Relaxed surfaces of BaCl2 (R-3m)

Miller indices refer to the conventional cell with roughly a = 11.3 Å, c = 10.7 Å. A slab's termination, or an adsorbate's site, needn't be the most stable one. Unless it was free, the lattice is the bulk crystal's, which may come from another functional.

A (0001) slab (12 Ba and 24 Cl atoms), relaxed in r2SCAN+rVV10:
36
Lattice="11.4757 0 0 5.7378 9.9382 0 0 0 26.0781" pbc="T T F"
Cl 11.476 4.124 7.774
Cl 9.309 7.876 7.774
Cl 13.642 7.876 7.774
Ba 8.715 5.032 8.281
Ba 14.236 5.032 8.281
Ba 11.476 9.813 8.281
Cl 3.539 2.043 8.411
Cl 7.937 2.043 8.411
Cl 5.738 5.852 8.411
Cl 5.738 0.577 11.235
Cl 3.369 4.68 11.235
Cl 8.107 4.68 11.235
Ba 2.868 1.656 11.395
Ba 8.607 1.656 11.395
Ba 5.738 6.626 11.395
Cl 11.476 2.697 11.654
Cl 8.074 8.59 11.654
Cl 14.878 8.59 11.654
Cl 2.336 1.349 14.425
Cl 9.14 1.349 14.425
Cl 5.738 7.241 14.425
Ba 11.476 3.312 14.683
Ba 8.606 8.282 14.683
Ba 14.345 8.282 14.683
Cl 9.107 5.258 14.843
Cl 13.845 5.258 14.843
Cl 11.476 9.361 14.843
Cl 11.476 4.086 17.668
Cl 9.276 7.895 17.668
Cl 13.675 7.895 17.668
Ba 5.738 0.126 17.797
Ba 2.978 4.906 17.797
Ba 8.498 4.906 17.797
Cl 3.572 2.062 18.304
Cl 7.904 2.062 18.304
Cl 5.738 5.814 18.304
